Relaxed structures from a DFT study of N on Si's site next to interstitial Ni in Si (Fd-3m)

They can include metastable forms, forms that only their symmetry keeps from distorting, and reference structures, such as a clean host or a free molecule. Many lattices were held, and may come from another functional. Learned potentials proposed many of the starting structures, and made any amorphous part.

A supercell with the defect (1 N, 1 Ni and 63 Si atoms, charge +1), relaxed in r2SCAN:
65
Lattice="10.8884 0 0 0 0 10.8885 0 -10.8885 0" pbc="T T T"
Si 8.792 -2.018 0.648
Si 0.631 -10.184 0.662
Si 6.106 -10.193 0.667
Si 3.389 -7.451 0.731
Si 8.839 -7.469 0.672
Si 0.681 -4.755 0.696
Si 6.09 -4.764 0.73
Si 3.418 -2.056 0.671
Si 4.764 -8.834 2.045
Si 10.187 -8.828 2.048
Si 10.144 -3.405 1.988
Si 7.454 -0.666 2.029
Si 2.085 -0.644 2
Si 2.023 -6.055 2.133
Si 7.489 -6.119 2.055
Si 4.687 -3.4 2.142
Si 0.495 -1.901 3.26
Si 3.417 -10.205 3.416
Si 8.793 -10.174 3.381
Si 0.68 -7.497 3.408
Si 6.105 -7.463 3.405
Si 8.852 -4.761 3.416
Si 6.128 -2.044 3.404
Si 3.262 -4.694 3.686
Ni 2.563 -2.373 3.784
Si 2.046 -8.853 4.769
Si 7.462 -8.823 4.776
Si 4.76 -6.123 4.812
Si 10.312 -6.044 4.752
Si 7.485 -3.409 4.769
Si 4.689 -0.783 4.763
Si 10.146 -0.627 4.765
N 2.337 -3.738 5.102
Si 0.948 -4.639 6.001
Si 6.091 -10.259 6.128
Si 0.685 -10.225 6.116
Si 3.423 -7.522 6.148
Si 8.9 -7.454 6.119
Si 6.157 -4.791 6.149
Si 3.264 -2.324 6.071
Si 8.854 -2.055 6.119
Si 10.313 -3.389 7.405
Si 2.026 -0.768 7.424
Si 4.776 -8.879 7.503
Si 10.227 -8.85 7.477
Si 2.088 -6.117 7.476
Si 7.525 -6.14 7.5
Si 4.767 -3.454 7.487
Si 7.494 -0.694 7.479
Si 3.395 -10.257 8.817
Si 8.842 -10.199 8.831
Si 0.681 -7.476 8.834
Si 8.901 -4.759 8.813
Si 6.111 -2.043 8.823
Si 6.134 -7.494 8.855
Si 3.423 -4.789 8.881
Si 0.679 -2.045 8.86
Si 2.054 -8.842 10.204
Si 7.492 -8.848 10.208
Si 4.776 -6.143 10.24
Si 10.226 -6.119 10.208
Si 2.046 -3.41 10.212
Si 7.465 -3.416 10.184
Si 4.77 -0.686 10.195
Si 10.189 -0.684 10.194

A supercell with the defect (1 N, 1 Ni and 63 Si atoms, charge +1), relaxed in HSE06:
65
Lattice="10.8884 0 0 0 0 10.8885 0 -10.8885 0" pbc="T T T"
Si 8.786 -2.017 0.642
Si 0.628 -10.183 0.661
Si 6.105 -10.195 0.668
Si 3.388 -7.453 0.736
Si 8.84 -7.469 0.672
Si 0.683 -4.755 0.699
Si 6.091 -4.765 0.731
Si 3.415 -2.058 0.675
Si 4.763 -8.838 2.048
Si 10.186 -8.826 2.047
Si 10.131 -3.408 1.977
Si 7.452 -0.666 2.03
Si 2.081 -0.635 1.988
Si 2.026 -6.053 2.141
Si 7.49 -6.12 2.055
Si 4.689 -3.405 2.145
Si 0.465 -1.892 3.247
Si 3.415 -10.211 3.417
Si 8.785 -10.166 3.381
Si 0.682 -7.499 3.409
Si 6.104 -7.463 3.404
Si 8.852 -4.763 3.416
Si 6.129 -2.047 3.407
Si 3.274 -4.695 3.7
Ni 2.506 -2.349 3.781
Si 2.048 -8.856 4.77
Si 7.46 -8.817 4.778
Si 4.767 -6.128 4.821
Si 10.32 -6.04 4.75
Si 7.487 -3.411 4.77
Si 4.692 -0.786 4.768
Si 10.133 -0.617 4.764
N 2.347 -3.715 5.083
Si 0.966 -4.63 5.993
Si 6.092 -10.259 6.13
Si 0.687 -10.231 6.114
Si 8.907 -7.453 6.118
Si 3.277 -2.336 6.076
Si 8.855 -2.056 6.119
Si 3.424 -7.526 6.151
Si 6.165 -4.796 6.153
Si 10.32 -3.388 7.4
Si 2.028 -0.776 7.423
Si 4.776 -8.881 7.507
Si 10.232 -8.851 7.476
Si 2.091 -6.114 7.472
Si 7.533 -6.143 7.503
Si 4.774 -3.464 7.493
Si 7.495 -0.695 7.478
Si 3.392 -10.261 8.819
Si 8.843 -10.2 8.83
Si 0.685 -7.473 8.831
Si 8.907 -4.757 8.813
Si 6.11 -2.043 8.823
Si 6.136 -7.496 8.857
Si 3.424 -4.794 8.886
Si 0.679 -2.047 8.862
Si 2.051 -8.839 10.202
Si 7.493 -8.849 10.208
Si 4.777 -6.146 10.243
Si 10.229 -6.119 10.208
Si 2.047 -3.412 10.213
Si 7.463 -3.416 10.179
Si 4.768 -0.689 10.197
Si 10.188 -0.684 10.192

A supercell with the defect (1 N, 1 Ni and 63 Si atoms, charge +1), relaxed in PBEsol:
65
Lattice="10.8884 0 0 0 0 10.8885 0 -10.8885 0" pbc="T T T"
Si 0.625 -10.183 0.661
Si 6.105 -10.191 0.665
Si 8.838 -7.467 0.672
Si 3.386 -7.446 0.734
Si 0.682 -4.755 0.696
Si 6.079 -4.759 0.74
Si 3.42 -2.056 0.667
Si 8.794 -2.018 0.653
Si 4.764 -8.831 2.043
Si 10.15 -3.407 1.996
Si 7.453 -0.665 2.029
Si 2.088 -0.646 1.998
Si 10.184 -8.827 2.051
Si 7.487 -6.117 2.055
Si 2.024 -6.049 2.138
Si 4.673 -3.396 2.153
Si 0.521 -1.909 3.267
Si 3.42 -10.205 3.415
Si 8.794 -10.177 3.382
Si 0.681 -7.497 3.409
Si 6.104 -7.462 3.405
Si 8.851 -4.764 3.419
Si 6.128 -2.043 3.404
Si 3.248 -4.685 3.698
Ni 2.634 -2.353 3.764
Si 2.048 -8.854 4.768
Si 7.457 -8.828 4.78
Si 4.758 -6.118 4.812
Si 10.311 -6.045 4.754
Si 7.484 -3.409 4.77
Si 4.677 -0.793 4.761
Si 10.154 -0.634 4.765
N 2.321 -3.724 5.088
Si 0.941 -4.63 5.992
Si 6.08 -10.267 6.126
Si 0.687 -10.226 6.116
Si 3.423 -7.522 6.147
Si 8.899 -7.458 6.119
Si 3.25 -2.336 6.063
Si 8.854 -2.057 6.12
Si 6.16 -4.792 6.151
Si 10.311 -3.392 7.405
Si 2.027 -0.773 7.419
Si 4.775 -8.878 7.504
Si 10.229 -8.852 7.477
Si 2.086 -6.111 7.469
Si 7.527 -6.143 7.503
Si 4.765 -3.454 7.484
Si 7.493 -0.694 7.476
Si 3.392 -10.259 8.813
Si 8.842 -10.201 8.829
Si 0.682 -7.475 8.833
Si 8.901 -4.758 8.817
Si 6.111 -2.043 8.822
Si 6.134 -7.495 8.857
Si 3.423 -4.79 8.88
Si 0.679 -2.047 8.86
Si 2.057 -8.843 10.205
Si 7.495 -8.849 10.208
Si 4.776 -6.143 10.242
Si 10.227 -6.12 10.209
Si 2.047 -3.411 10.211
Si 7.461 -3.419 10.19
Si 4.771 -0.684 10.192
Si 10.188 -0.689 10.193

A supercell with the defect (1 N, 1 Ni and 63 Si atoms, charge +1), relaxed in RPBE:
65
Lattice="10.8884 0 0 0 0 10.8885 0 -10.8885 0" pbc="T T T"
Si 0.623 -10.174 0.652
Si 6.106 -10.193 0.668
Si 8.837 -7.467 0.673
Si 3.387 -7.45 0.733
Si 0.684 -4.756 0.697
Si 6.084 -4.761 0.735
Si 3.417 -2.056 0.67
Si 8.795 -2.019 0.652
Si 4.764 -8.835 2.045
Si 10.148 -3.409 1.994
Si 7.454 -0.667 2.031
Si 2.08 -0.629 1.982
Si 10.184 -8.826 2.05
Si 2.026 -6.054 2.135
Si 7.486 -6.118 2.056
Si 4.68 -3.402 2.147
Si 0.508 -1.893 3.249
Si 3.416 -10.206 3.416
Si 8.795 -10.177 3.383
Si 0.68 -7.497 3.408
Si 6.106 -7.465 3.405
Si 8.851 -4.763 3.419
Si 6.128 -2.044 3.405
Si 3.261 -4.697 3.691
Ni 2.628 -2.344 3.755
Si 2.046 -8.854 4.769
Si 7.46 -8.827 4.78
Si 4.763 -6.126 4.814
Si 10.307 -6.048 4.755
Si 7.483 -3.41 4.771
Si 4.684 -0.787 4.765
Si 10.152 -0.632 4.766
N 2.326 -3.735 5.098
Si 0.933 -4.64 6.001
Si 6.086 -10.262 6.126
Si 0.688 -10.227 6.117
Si 3.422 -7.523 6.148
Si 8.899 -7.458 6.119
Si 3.263 -2.327 6.072
Si 8.854 -2.057 6.12
Si 6.159 -4.793 6.152
Si 10.308 -3.392 7.408
Si 2.028 -0.77 7.424
Si 4.775 -8.88 7.505
Si 10.227 -8.852 7.477
Si 2.084 -6.116 7.473
Si 7.526 -6.143 7.503
Si 4.768 -3.455 7.489
Si 7.493 -0.695 7.477
Si 3.393 -10.259 8.817
Si 8.839 -10.2 8.83
Si 0.68 -7.474 8.833
Si 8.9 -4.758 8.817
Si 6.113 -2.043 8.825
Si 6.133 -7.495 8.856
Si 3.422 -4.79 8.881
Si 0.678 -2.046 8.86
Si 2.056 -8.838 10.201
Si 7.492 -8.848 10.208
Si 4.775 -6.143 10.241
Si 10.226 -6.119 10.21
Si 2.045 -3.411 10.212
Si 7.464 -3.418 10.189
Si 4.77 -0.686 10.196
Si 10.186 -0.686 10.192
